Relaxed structures from a DFT study of the bcc Mo(110) / 3.6 F atoms per nm² / bcc Mo(110) junction

They can include metastable forms and reference structures, such as a clean host or a free molecule. Learned potentials proposed many of the starting structures, and made any amorphous part.

The stack (F2Mo79), relaxed in r2SCAN under constraints:
81
Lattice="7.7178 0 0 2.5726 7.2764 0 0 0 34" pbc="T T F"
Mo 3.859 0 6.5
Mo 1.286 0.91 6.5
Mo 6.432 1.819 6.5
Mo 3.859 2.729 6.5
Mo 1.286 3.638 6.5
Mo 6.432 4.548 6.5
Mo 3.859 5.457 6.5
Mo 9.004 6.367 6.5
Mo 0 0 8.728
Mo 5.145 0.91 8.728
Mo 2.573 1.819 8.728
Mo 7.718 2.729 8.728
Mo 5.145 3.638 8.728
Mo 2.573 4.548 8.728
Mo 7.718 5.457 8.728
Mo 5.145 6.367 8.728
Mo 1.299 0.896 10.94
Mo 3.856 0.01 10.953
Mo 6.427 1.83 10.965
Mo 3.852 2.732 10.963
Mo 8.996 3.645 10.964
Mo 6.426 4.557 10.952
Mo 3.85 5.462 10.952
Mo 9.005 6.376 10.965
Mo 7.757 2.673 13.107
Mo 7.723 0.016 13.178
Mo 5.14 0.916 13.208
Mo 2.555 1.82 13.179
Mo 5.036 3.645 13.202
Mo 2.571 4.554 13.209
Mo 7.747 5.564 13.199
Mo 5.122 6.403 13.203
F 6.792 4.044 14.358
Mo 3.824 0.001 15.443
Mo 1.278 0.923 15.445
Mo 6.389 1.721 15.443
Mo 3.794 2.726 15.444
Mo 1.391 3.647 15.443
Mo 3.871 5.487 15.443
Mo 9.028 6.431 15.445
F 6.805 4.018 16.514
Mo 0.007 0.014 17.705
Mo 5.139 0.912 17.679
Mo 2.555 1.816 17.705
Mo 5.039 3.641 17.676
Mo 2.574 4.553 17.678
Mo 7.747 5.558 17.678
Mo 5.125 6.398 17.678
Mo 7.763 2.664 17.784
Mo 3.858 0.006 19.925
Mo 1.301 0.889 19.945
Mo 6.43 1.825 19.918
Mo 3.858 2.729 19.919
Mo 8.999 3.641 19.918
Mo 6.427 4.552 19.922
Mo 3.853 5.46 19.925
Mo 9.003 6.367 19.917
Mo 5.147 0.902 22.153
Mo 2.575 1.816 22.159
Mo 7.722 2.722 22.158
Mo 5.149 3.634 22.152
Mo 2.579 4.544 22.154
Mo 7.719 5.452 22.152
Mo 5.151 6.358 22.157
Mo 2.574 7.273 22.159
Mo 1.29 0.904 24.383
Mo 6.436 1.813 24.383
Mo 3.863 2.723 24.383
Mo 1.29 3.632 24.383
Mo 6.436 4.542 24.383
Mo 3.863 5.451 24.383
Mo 9.008 6.361 24.383
Mo 6.436 7.27 24.383
Mo 5.149 0.904 26.611
Mo 2.577 1.813 26.611
Mo 7.722 2.723 26.611
Mo 5.149 3.632 26.611
Mo 2.577 4.542 26.611
Mo 7.722 5.451 26.611
Mo 5.149 6.361 26.611
Mo 2.577 7.27 26.611

One of the parted halves (F2Mo32), relaxed in r2SCAN with the first 16 atoms held:
34
Lattice="7.7178 0 0 2.5726 7.2764 0 0 0 34" pbc="T T F"
Mo 3.859 0 6.5
Mo 1.286 0.91 6.5
Mo 6.432 1.819 6.5
Mo 3.859 2.729 6.5
Mo 1.286 3.638 6.5
Mo 6.432 4.548 6.5
Mo 3.859 5.457 6.5
Mo 9.004 6.367 6.5
Mo 0 0 8.728
Mo 5.145 0.91 8.728
Mo 2.573 1.819 8.728
Mo 7.718 2.729 8.728
Mo 5.145 3.638 8.728
Mo 2.573 4.548 8.728
Mo 7.718 5.457 8.728
Mo 5.145 6.367 8.728
Mo 3.867 2.733 10.945
Mo 3.851 5.453 10.945
Mo 3.862 0.004 10.977
Mo 1.283 0.906 10.977
Mo 6.437 1.821 10.971
Mo 1.289 3.623 10.958
Mo 6.429 4.563 10.958
Mo 8.999 6.365 10.971
Mo 5.053 0.957 13.121
Mo 2.571 1.864 13.122
Mo 7.659 2.807 13.122
Mo 5.145 3.567 13.087
Mo 2.574 4.618 13.087
Mo 7.777 5.379 13.122
Mo 5.147 6.322 13.122
Mo 2.666 7.229 13.121
F 0.831 1.536 14.589
F 6.886 6.65 14.588

One of the parted halves (Mo47), relaxed in r2SCAN with the first 16 atoms held:
47
Lattice="7.7178 0 0 2.5726 7.2764 0 0 0 34" pbc="T T F"
Mo 3.859 0 24.363
Mo 1.287 0.909 24.363
Mo 6.432 1.819 24.363
Mo 3.859 2.729 24.363
Mo 1.287 3.638 24.363
Mo 6.432 4.548 24.363
Mo 3.859 5.457 24.363
Mo 9.005 6.367 24.363
Mo 0 0 26.59
Mo 5.146 0.909 26.59
Mo 2.573 1.819 26.59
Mo 7.718 2.729 26.59
Mo 5.146 3.638 26.59
Mo 2.573 4.548 26.59
Mo 7.718 5.457 26.59
Mo 5.146 6.367 26.59
Mo 1.32 0.89 15.575
Mo 3.828 2.754 15.574
Mo 1.341 3.682 15.581
Mo 6.424 4.594 15.571
Mo 3.862 5.46 15.57
Mo 9.015 6.327 15.571
Mo 6.382 7.238 15.581
Mo 2.575 1.821 17.647
Mo 7.702 0.028 17.664
Mo 5.153 0.913 17.66
Mo 7.715 2.73 17.66
Mo 5.165 3.615 17.665
Mo 2.576 4.552 17.68
Mo 7.72 5.46 17.651
Mo 5.146 6.367 17.68
Mo 3.87 0.008 19.894
Mo 1.291 0.908 19.905
Mo 6.433 1.821 19.896
Mo 3.858 2.734 19.905
Mo 8.997 3.633 19.894
Mo 6.431 4.553 19.905
Mo 3.861 5.459 19.917
Mo 9.009 6.365 19.905
Mo 7.716 0.005 22.139
Mo 5.147 0.911 22.131
Mo 2.574 1.82 22.126
Mo 7.719 2.729 22.131
Mo 5.149 3.635 22.139
Mo 2.576 4.551 22.141
Mo 7.719 5.458 22.126
Mo 5.144 6.366 22.141

One of the parted halves (F2Mo39), relaxed in r2SCAN with the first 16 atoms held:
41
Lattice="7.7178 0 0 2.5726 7.2764 0 0 0 34" pbc="T T F"
Mo 3.859 0 6.5
Mo 1.286 0.91 6.5
Mo 6.432 1.819 6.5
Mo 3.859 2.729 6.5
Mo 1.286 3.638 6.5
Mo 6.432 4.548 6.5
Mo 3.859 5.457 6.5
Mo 9.004 6.367 6.5
Mo 0 0 8.728
Mo 5.145 0.91 8.728
Mo 2.573 1.819 8.728
Mo 7.718 2.729 8.728
Mo 5.145 3.638 8.728
Mo 2.573 4.548 8.728
Mo 7.718 5.457 8.728
Mo 5.145 6.367 8.728
Mo 1.286 0.914 10.943
Mo 9 6.368 10.942
Mo 3.864 0.004 10.971
Mo 6.433 1.817 10.959
Mo 3.862 2.728 10.955
Mo 8.997 3.636 10.97
Mo 6.43 4.544 10.955
Mo 3.856 5.46 10.951
Mo 2.591 4.551 13.145
Mo 5.135 6.35 13.144
Mo 7.703 0.022 13.188
Mo 5.128 0.894 13.202
Mo 2.575 1.823 13.23
Mo 7.735 2.74 13.202
Mo 5.167 3.608 13.215
Mo 7.713 5.456 13.229
Mo 1.297 0.812 15.25
Mo 3.765 2.79 15.345
Mo 6.405 4.654 15.346
Mo 3.891 5.408 15.279
Mo 9.087 6.316 15.252
Mo 1.323 3.647 15.361
Mo 6.41 7.239 15.358
F 4.525 1.41 16.729
F 7.451 3.48 16.735

One of the parted halves (Mo40), relaxed in r2SCAN with the first 16 atoms held:
40
Lattice="7.7178 0 0 2.5726 7.2764 0 0 0 34" pbc="T T F"
Mo 3.859 0 24.363
Mo 1.287 0.909 24.363
Mo 6.432 1.819 24.363
Mo 3.859 2.729 24.363
Mo 1.287 3.638 24.363
Mo 6.432 4.548 24.363
Mo 3.859 5.457 24.363
Mo 9.005 6.367 24.363
Mo 0 0 26.59
Mo 5.146 0.909 26.59
Mo 2.573 1.819 26.59
Mo 7.718 2.729 26.59
Mo 5.146 3.638 26.59
Mo 2.573 4.548 26.59
Mo 7.718 5.457 26.59
Mo 5.146 6.367 26.59
Mo 0 0 17.775
Mo 5.145 0.909 17.775
Mo 2.573 1.819 17.776
Mo 7.717 2.729 17.775
Mo 5.146 3.638 17.776
Mo 2.572 4.548 17.776
Mo 7.718 5.457 17.775
Mo 5.145 6.367 17.775
Mo 3.859 0 19.891
Mo 1.287 0.91 19.891
Mo 6.432 1.819 19.891
Mo 3.859 2.729 19.892
Mo 1.286 3.638 19.891
Mo 6.432 4.548 19.891
Mo 3.859 5.457 19.891
Mo 9.005 6.367 19.891
Mo 0.001 0 22.133
Mo 5.145 0.909 22.133
Mo 2.573 1.819 22.133
Mo 7.717 2.728 22.133
Mo 5.146 3.639 22.133
Mo 2.572 4.547 22.133
Mo 7.719 5.458 22.133
Mo 5.145 6.366 22.133

One of the parted halves (F2Mo47), relaxed in r2SCAN with the first 16 atoms held:
49
Lattice="7.7178 0 0 2.5726 7.2764 0 0 0 34" pbc="T T F"
Mo 3.859 0 24.363
Mo 1.287 0.909 24.363
Mo 6.432 1.819 24.363
Mo 3.859 2.729 24.363
Mo 1.287 3.638 24.363
Mo 6.432 4.548 24.363
Mo 3.859 5.457 24.363
Mo 9.005 6.367 24.363
Mo 0 0 26.59
Mo 5.146 0.909 26.59
Mo 2.573 1.819 26.59
Mo 7.718 2.729 26.59
Mo 5.146 3.638 26.59
Mo 2.573 4.548 26.59
Mo 7.718 5.457 26.59
Mo 5.146 6.367 26.59
F 4.52 1.4 14.128
F 7.461 3.482 14.124
Mo 3.773 2.781 15.516
Mo 1.333 3.65 15.504
Mo 6.412 4.644 15.517
Mo 6.405 7.231 15.507
Mo 1.294 0.812 15.602
Mo 3.889 5.412 15.58
Mo 9.092 6.323 15.6
Mo 2.576 1.822 17.631
Mo 5.17 3.604 17.639
Mo 7.715 5.454 17.633
Mo 7.704 0.02 17.67
Mo 5.125 0.888 17.655
Mo 7.741 2.741 17.655
Mo 2.592 4.551 17.714
Mo 5.136 6.349 17.714
Mo 3.867 0.006 19.89
Mo 1.286 0.912 19.918
Mo 6.434 1.816 19.893
Mo 3.864 2.729 19.903
Mo 8.996 3.633 19.891
Mo 6.429 4.543 19.903
Mo 3.857 5.459 19.906
Mo 9.002 6.368 19.918
Mo 0 0 22.134
Mo 5.146 0.913 22.135
Mo 2.573 1.819 22.125
Mo 7.715 2.729 22.135
Mo 5.147 3.636 22.133
Mo 2.574 4.546 22.146
Mo 7.717 5.457 22.124
Mo 5.147 6.365 22.146

One of the parted halves (FMo32), relaxed in r2SCAN with the first 16 atoms held:
33
Lattice="7.7178 0 0 2.5726 7.2764 0 0 0 34" pbc="T T F"
Mo 3.859 0 6.5
Mo 1.286 0.91 6.5
Mo 6.432 1.819 6.5
Mo 3.859 2.729 6.5
Mo 1.286 3.638 6.5
Mo 6.432 4.548 6.5
Mo 3.859 5.457 6.5
Mo 9.004 6.367 6.5
Mo 0 0 8.728
Mo 5.145 0.91 8.728
Mo 2.573 1.819 8.728
Mo 7.718 2.729 8.728
Mo 5.145 3.638 8.728
Mo 2.573 4.548 8.728
Mo 7.718 5.457 8.728
Mo 5.145 6.367 8.728
Mo 1.283 0.914 10.941
Mo 6.429 1.815 10.958
Mo 3.861 2.721 10.953
Mo 1.293 3.64 10.957
Mo 6.433 4.546 10.982
Mo 3.872 5.454 10.972
Mo 9.012 6.361 10.952
Mo 6.433 7.265 10.973
Mo 5.157 0.958 13.083
Mo 2.598 1.796 13.094
Mo 7.771 2.652 13.079
Mo 5.164 3.585 13.139
Mo 2.52 4.555 13.084
Mo 7.762 5.42 13.136
Mo 5.104 6.427 13.112
Mo 2.585 7.242 13.094
F 6.009 5.141 14.567

One of the parted halves (FMo47), relaxed in r2SCAN with the first 16 atoms held:
48
Lattice="7.7178 0 0 2.5726 7.2764 0 0 0 34" pbc="T T F"
Mo 3.859 0 24.363
Mo 1.287 0.909 24.363
Mo 6.432 1.819 24.363
Mo 3.859 2.729 24.363
Mo 1.287 3.638 24.363
Mo 6.432 4.548 24.363
Mo 3.859 5.457 24.363
Mo 9.005 6.367 24.363
Mo 0 0 26.59
Mo 5.146 0.909 26.59
Mo 2.573 1.819 26.59
Mo 7.718 2.729 26.59
Mo 5.146 3.638 26.59
Mo 2.573 4.548 26.59
Mo 7.718 5.457 26.59
Mo 5.146 6.367 26.59
F 7.457 3.492 14.119
Mo 1.331 3.625 15.509
Mo 6.397 4.616 15.523
Mo 1.329 0.791 15.557
Mo 3.78 2.787 15.556
Mo 3.857 5.424 15.57
Mo 9.012 6.375 15.621
Mo 6.362 7.221 15.596
Mo 2.575 1.833 17.645
Mo 5.176 3.619 17.65
Mo 7.728 5.45 17.645
Mo 7.705 0.021 17.666
Mo 5.149 0.912 17.659
Mo 7.741 2.741 17.652
Mo 2.596 4.547 17.703
Mo 5.147 6.373 17.697
Mo 3.864 0.004 19.898
Mo 1.294 0.91 19.91
Mo 6.426 1.812 19.894
Mo 3.861 2.731 19.909
Mo 8.992 3.629 19.891
Mo 6.431 4.545 19.9
Mo 3.849 5.452 19.913
Mo 9.007 6.37 19.912
Mo 7.715 0.002 22.137
Mo 5.15 0.912 22.135
Mo 2.571 1.819 22.126
Mo 7.72 2.732 22.132
Mo 5.147 3.633 22.136
Mo 2.578 4.552 22.141
Mo 7.717 5.455 22.125
Mo 5.149 6.367 22.145
